Relaxed structures: P63mc BeO(11-20) on F-43m InAs(110)

4 cells of BeO(11-20) on 3 of InAs(110), with [0001] along [1-10]; the film is strained by −1.4% and −2.0% in the plane and +0.9% along its normal. The learned potential PET-MAD placed the film on the substrate, for up to three pairs of terminations. DFT then relaxed up to 6 Å on each side of the interface, with the rest of the substrate held and the rest of the film rigid, and the same atoms of each slab alone.

The strained slab of P63mc BeO(11-20) alone (96 Be and 96 O atoms), relaxed in r2SCAN+rVV10:
192
Lattice="4.3047 0 0 0 18.2631 0 0 0 28" pbc="T T F"
O 0.182 0.638 6.556
O 2.334 2.16 6.556
O 0.181 5.204 6.555
O 2.334 6.726 6.555
O 0.181 9.77 6.555
O 2.334 11.292 6.555
O 0.181 14.336 6.556
O 2.334 15.858 6.556
Be 1.677 0.792 6.733
Be 3.829 2.007 6.733
Be 1.677 5.358 6.733
Be 3.829 6.573 6.733
Be 1.677 9.924 6.733
Be 3.829 11.138 6.733
Be 1.677 14.489 6.733
Be 3.829 15.704 6.733
Be 1.788 2.935 7.847
Be 3.94 4.43 7.847
Be 1.788 7.501 7.847
Be 3.94 8.996 7.846
Be 1.788 12.066 7.847
Be 3.94 13.562 7.847
Be 1.788 16.632 7.847
Be 3.94 18.127 7.847
O 0.155 2.905 7.886
O 2.308 4.46 7.886
O 0.156 7.471 7.886
O 2.308 9.026 7.886
O 0.155 12.037 7.886
O 2.308 13.591 7.886
O 0.156 16.602 7.886
O 2.308 18.157 7.886
O 0.153 0.622 9.251
Be 1.783 0.64 9.266
O 2.305 2.177 9.251
Be 3.935 2.159 9.266
O 0.153 5.187 9.251
Be 1.783 5.206 9.266
O 2.305 6.743 9.251
Be 3.935 6.724 9.266
O 0.153 9.753 9.251
Be 1.783 9.771 9.266
O 2.305 11.308 9.251
Be 3.935 11.29 9.266
O 0.153 14.319 9.251
Be 1.783 14.337 9.266
O 2.305 15.874 9.251
Be 3.935 15.856 9.266
O 0.155 2.909 10.608
Be 1.784 2.92 10.603
Be 3.937 4.444 10.603
O 2.307 4.455 10.608
O 0.155 7.475 10.608
Be 1.784 7.486 10.603
O 2.307 9.021 10.608
Be 3.937 9.01 10.603
O 0.155 12.041 10.608
Be 1.784 12.052 10.603
O 2.307 13.586 10.608
Be 3.937 13.576 10.603
O 0.154 16.607 10.608
Be 1.784 16.617 10.603
Be 3.937 18.141 10.603
O 2.307 18.152 10.608
O 0.154 0.626 11.961
Be 1.784 0.637 11.961
O 2.306 2.172 11.961
Be 3.937 2.161 11.961
O 0.154 5.192 11.961
Be 1.784 5.203 11.961
O 2.306 6.738 11.961
Be 3.937 6.727 11.961
O 0.154 9.757 11.961
Be 1.784 9.768 11.961
O 2.306 11.304 11.961
Be 3.937 11.293 11.961
O 0.154 14.323 11.961
Be 1.784 14.334 11.961
O 2.306 15.869 11.961
Be 3.937 15.858 11.961
O 0.154 2.909 13.318
Be 1.784 2.92 13.318
Be 3.937 4.444 13.318
O 2.306 4.455 13.318
O 0.154 7.474 13.318
Be 1.784 7.486 13.318
O 2.306 9.021 13.318
Be 3.937 9.01 13.318
O 0.154 12.04 13.318
Be 1.784 12.051 13.318
O 2.306 13.587 13.318
Be 3.937 13.575 13.318
O 0.154 16.606 13.318
Be 1.784 16.617 13.318
Be 3.937 18.141 13.318
O 2.306 18.152 13.318
O 0.154 0.626 14.675
Be 1.784 0.637 14.675
O 2.306 2.172 14.675
Be 3.937 2.161 14.675
O 0.154 5.192 14.675
Be 1.784 5.203 14.675
O 2.306 6.738 14.675
Be 3.937 6.727 14.675
O 0.154 9.757 14.675
Be 1.784 9.768 14.675
O 2.306 11.304 14.675
Be 3.937 11.293 14.675
O 0.154 14.323 14.675
Be 1.784 14.334 14.675
O 2.306 15.869 14.675
Be 3.937 15.858 14.675
O 0.154 2.909 16.032
Be 1.784 2.92 16.032
Be 3.937 4.444 16.033
O 2.306 4.455 16.032
O 0.154 7.474 16.032
Be 1.784 7.486 16.032
O 2.306 9.021 16.032
Be 3.937 9.01 16.033
O 0.154 12.04 16.032
Be 1.784 12.051 16.032
O 2.306 13.587 16.032
Be 3.937 13.575 16.033
O 0.154 16.606 16.032
Be 1.784 16.617 16.032
Be 3.937 18.141 16.033
O 2.306 18.152 16.032
O 0.154 0.626 17.39
Be 1.784 0.637 17.389
O 2.306 2.172 17.39
Be 3.937 2.161 17.39
O 0.154 5.192 17.39
Be 1.784 5.203 17.389
O 2.306 6.738 17.39
Be 3.937 6.727 17.39
O 0.154 9.757 17.39
Be 1.784 9.768 17.389
O 2.306 11.304 17.39
Be 3.937 11.293 17.39
O 0.154 14.323 17.39
Be 1.784 14.334 17.389
O 2.306 15.869 17.39
Be 3.937 15.858 17.39
O 0.153 2.904 18.741
Be 1.779 2.926 18.723
Be 3.933 4.439 18.724
O 2.306 4.46 18.741
O 0.153 7.47 18.741
Be 1.779 7.492 18.723
O 2.306 9.025 18.741
Be 3.933 9.005 18.724
O 0.153 12.036 18.741
Be 1.779 12.058 18.723
O 2.306 13.591 18.741
Be 3.933 13.57 18.724
O 0.153 16.602 18.741
Be 1.779 16.623 18.723
Be 3.933 18.136 18.724
O 2.306 18.157 18.741
O 0.158 0.622 20.1
Be 1.786 0.654 20.134
Be 3.937 2.146 20.135
O 2.309 2.178 20.1
O 0.158 5.188 20.1
Be 1.786 5.22 20.134
O 2.309 6.743 20.1
Be 3.937 6.711 20.135
O 0.158 9.754 20.1
Be 1.786 9.786 20.134
O 2.309 11.309 20.1
Be 3.937 11.277 20.135
O 0.158 14.32 20.1
Be 1.786 14.351 20.134
Be 3.937 15.843 20.135
O 2.309 15.875 20.1
Be 1.677 3.08 21.245
Be 3.83 4.288 21.247
Be 1.677 7.645 21.245
Be 3.83 8.854 21.247
Be 1.677 12.211 21.245
Be 3.83 13.419 21.247
Be 1.677 16.777 21.245
Be 3.83 17.985 21.247
O 0.182 2.919 21.431
O 2.335 4.448 21.431
O 0.182 7.485 21.431
O 2.335 9.013 21.431
O 0.182 12.051 21.431
O 2.335 13.579 21.431
O 0.182 16.616 21.431
O 2.335 18.145 21.431
